Relaxed structures: P6/mmm YSi2(10-10) on P-6m2 WN(10-12)

2 cells of YSi2(10-10) on 2 of WN(10-12), with [1-21-3] along [1-210]; the film is strained by +1.4% and −0.9% in the plane and +0.3% along its normal. The learned potential PET-MAD placed the film on the substrate, for up to three pairs of terminations. DFT then relaxed up to 6 Å on each side of the interface, with the rest of the substrate held and the rest of the film rigid, and the same atoms of each slab alone.

The interface (20 N, 16 Si, 20 W and 8 Y atoms), relaxed in r2SCAN+rVV10:
64
Lattice="5.6898 0 0 0 5.7113 0 0 0 40.32" pbc="T T F"
N 0.001 4.774 7.163
N 2.846 4.774 7.163
W 1.426 3.651 7.897
W 4.271 3.651 7.897
N 1.424 1.555 8.326
N 4.269 1.555 8.326
W 0.001 0.154 8.952
W 2.846 0.154 8.952
N 0.004 3.664 9.526
N 2.849 3.664 9.526
W 1.425 2.228 10.297
W 4.27 2.228 10.297
N 1.422 0.119 10.632
N 4.267 0.119 10.632
W 0.001 4.408 11.502
W 2.846 4.408 11.502
N 0 2.233 11.918
N 2.845 2.233 11.918
W 1.422 0.795 12.739
W 4.267 0.795 12.739
N 1.422 4.359 13.155
N 4.267 4.359 13.155
W 0.003 2.933 13.965
W 2.843 2.93 13.96
N 0.004 0.742 14.427
N 2.847 0.741 14.426
W 1.427 5.036 15.243
W 4.268 5.023 15.237
N 1.426 2.913 15.613
N 4.269 2.914 15.589
W 2.863 1.509 16.456
W 5.68 1.508 16.457
N 2.86 5.034 16.882
N 5.68 5.032 16.877
W 1.426 3.648 17.727
W 4.269 3.648 17.782
N 1.429 1.567 17.98
N 4.271 1.557 18.034
W 0.046 0.087 18.884
W 2.825 0.086 18.886
Si 4.294 4.217 20.243
Si 1.427 1.54 20.492
Y 1.419 4.299 21.526
Y 4.275 1.344 21.603
Si 4.244 4.191 22.612
Si 1.416 1.347 22.811
Si 0.001 2.864 23.87
Si 2.896 5.626 23.889
Y 2.826 2.817 25.054
Y 5.678 5.696 25.083
Si 5.653 2.843 26.19
Si 2.808 5.699 26.19
Si 1.385 1.415 27.377
Si 4.229 4.271 27.377
Y 4.229 1.415 28.484
Y 1.385 4.271 28.484
Si 1.386 1.413 29.689
Si 4.231 4.269 29.689
Si 5.662 2.85 30.897
Si 2.818 5.705 30.897
Y 2.809 2.851 32.083
Y 5.654 5.706 32.083
Si 5.649 2.852 33.172
Si 2.804 5.708 33.172

The strained slab of P6/mmm YSi2(10-10) alone (16 Si and 8 Y atoms), relaxed in r2SCAN+rVV10:
24
Lattice="5.6898 0 0 0 5.7113 0 0 0 25.92" pbc="T T F"
Si 1.437 1.344 6.617
Si 4.282 4.2 6.616
Y 4.282 1.344 7.749
Y 1.438 4.199 7.749
Si 1.437 1.343 8.882
Si 4.282 4.199 8.882
Si 0.015 2.771 10.075
Si 2.859 5.627 10.075
Y 2.86 2.771 11.283
Y 0.015 5.627 11.283
Si 0.016 2.771 12.367
Si 2.861 5.626 12.367
Si 1.438 1.343 13.554
Si 4.282 4.198 13.554
Y 4.283 1.342 14.662
Y 1.438 4.198 14.662
Si 1.439 1.341 15.866
Si 4.284 4.197 15.866
Si 0.026 2.777 17.075
Si 2.871 5.633 17.075
Y 2.862 2.778 18.26
Y 0.017 5.634 18.26
Si 0.012 2.78 19.349
Si 2.857 5.635 19.349
